Relaxed surfaces of Y2Lu2C3 (I213)

Miller indices refer to the conventional cell with roughly a = 7.7 Å. A slab's termination, or an adsorbate's site, needn't be the most stable one. Unless it was free, the lattice is the bulk crystal's, which may come from another functional.

A (100) slab (18 C, 12 Lu and 12 Y atoms), relaxed in r2SCAN+rVV10 with the first 16 atoms held:
42
Lattice="7.7202 0 0 0 7.7202 0 0 0 26.8804" pbc="T T F"
C 5.79 1.037 11.51
C 1.93 2.824 11.51
Y 0.361 0.361 11.872
Y 7.359 3.499 11.872
C 0 5.79 12.547
Lu 2.269 5.451 13.101
Lu 5.451 6.13 13.101
C 2.824 0 13.44
C 4.897 3.86 13.44
Lu 5.451 1.591 13.78
Lu 2.269 2.269 13.78
C 0 1.93 14.334
Y 7.359 4.222 15.009
Y 0.361 7.359 15.009
C 1.93 4.897 15.37
C 5.79 6.684 15.37
Y 4.567 4.046 7.956
Y 3.154 7.536 7.957
C 3.86 1.931 8.788
Lu 6.119 1.522 9.279
Lu 1.601 2.339 9.279
C 1.162 0.048 9.544
C 6.558 3.813 9.544
C 3.86 5.79 9.564
Lu 1.597 5.519 9.995
Lu 6.122 6.062 9.995
Y 3.507 0.372 11.138
Y 4.212 3.489 11.138
C 3.859 5.79 11.059
Y 4.212 4.231 15.743
Y 3.507 7.349 15.742
C 3.859 1.93 15.821
Lu 6.122 1.659 16.885
Lu 1.597 2.201 16.886
C 3.86 1.93 17.316
C 6.558 3.907 17.337
C 1.162 7.673 17.337
Lu 1.601 5.382 17.601
Lu 6.119 6.198 17.601
C 3.86 5.79 18.092
Y 3.154 0.185 18.924
Y 4.567 3.674 18.924

A (100) slab (30 C, 20 Lu and 20 Y atoms), relaxed in r2SCAN+rVV10 with the first 26 atoms held:
70
Lattice="7.7202 0 0 0 7.7202 0 0 0 34.6006" pbc="T T F"
Lu 5.451 1.591 13.78
Lu 2.269 2.269 13.78
C 0 1.93 14.334
Y 7.359 4.222 15.009
Y 0.361 7.359 15.009
C 1.93 4.897 15.37
C 5.79 6.684 15.37
Y 4.222 4.222 15.732
Y 3.499 7.359 15.732
C 3.86 1.93 16.407
Lu 6.13 1.591 16.961
Lu 1.591 2.269 16.961
C 1.037 0 17.3
C 6.684 3.86 17.3
Lu 1.591 5.451 17.64
Lu 6.13 6.13 17.64
C 3.86 5.79 18.194
Y 3.499 0.361 18.869
Y 4.222 3.499 18.869
C 5.79 1.037 19.23
C 1.93 2.824 19.23
Y 0.361 0.361 19.592
Y 7.359 3.499 19.592
C 0 5.79 20.267
Lu 2.269 5.451 20.821
Lu 5.451 6.13 20.821
Y 4.578 4.062 7.962
Y 3.142 7.52 7.962
C 3.86 1.931 8.777
Lu 6.123 1.517 9.241
Lu 1.597 2.344 9.241
C 1.164 0.056 9.508
C 6.556 3.805 9.508
C 3.86 5.79 9.596
Lu 1.566 5.535 10.024
Lu 6.152 6.047 10.024
Y 3.529 0.387 11.116
Y 4.19 3.474 11.115
C 3.859 5.79 11.095
C 5.815 1.082 11.475
C 1.905 2.779 11.475
Y 0.398 0.401 11.85
Y 7.322 3.459 11.85
C 0 5.79 12.29
Lu 2.296 5.502 13.07
Lu 5.424 6.078 13.07
C 2.787 0.044 13.469
C 4.933 3.816 13.469
C 4.933 3.904 21.132
C 2.787 7.676 21.132
Lu 5.424 1.642 21.531
Lu 2.296 2.218 21.531
C 0 1.93 22.31
Y 7.322 4.261 22.751
Y 0.398 7.319 22.751
C 1.905 4.942 23.126
C 5.815 6.639 23.126
C 3.859 1.93 23.506
Y 4.19 4.247 23.485
Y 3.529 7.333 23.485
Lu 6.152 1.674 24.576
Lu 1.566 2.186 24.577
C 3.86 1.93 25.004
C 6.556 3.916 25.093
C 1.164 7.664 25.092
Lu 1.597 5.377 25.36
Lu 6.123 6.203 25.36
C 3.86 5.79 25.824
Y 3.142 0.201 26.638
Y 4.578 3.658 26.639
